Relaxed point defects in K2Sn2Zn3Sb6 (I-43m)

Each is one defect in a periodic cell, named by the atoms that it adds and removes. Nearby atoms may have rearranged, and its site needn't be the most stable one. Unless it was free, the lattice is the bulk crystal's, which may come from another functional.

One interstitial Zn atom (K4Sb12Sn4Zn7), relaxed in r2SCAN with the lattice free:
27
Lattice="5.8965 5.8535 -5.8965 5.8535 5.8965 5.8965 5.8965 -5.8965 5.8535" pbc="T T T"
Sn 7.44 4.309 -4.235
K 9.462 2.288 -1.917
Sb 6.803 4.946 -1.506
Sb 4.277 1.095 -1.013
Sb 10.654 7.473 -1.013
Sn 11.625 0.125 0.106
Zn 5.867 2.967 0.095
Zn 8.782 5.883 0.095
Sb 4.277 -0.994 1.076
Sb 7.532 1.156 1.137
Sb 10.593 4.217 1.137
Sb 12.743 7.473 1.076
Zn 10.095 1.655 1.636
K 9.462 -1.898 2.269
K 13.647 2.288 2.269
Zn 5.867 0.114 2.948
Zn 11.636 5.883 2.948
K 7.972 3.777 3.758
Sb 10.593 1.156 4.198
Sn 7.44 -4.217 4.29
Sn 15.966 4.309 4.29
Sb 6.803 -1.487 4.927
Sb 13.237 4.946 4.927
Zn 8.782 0.114 5.864
Zn 11.636 2.967 5.864
Sb 10.654 -0.994 7.454
Sb 12.743 1.095 7.454
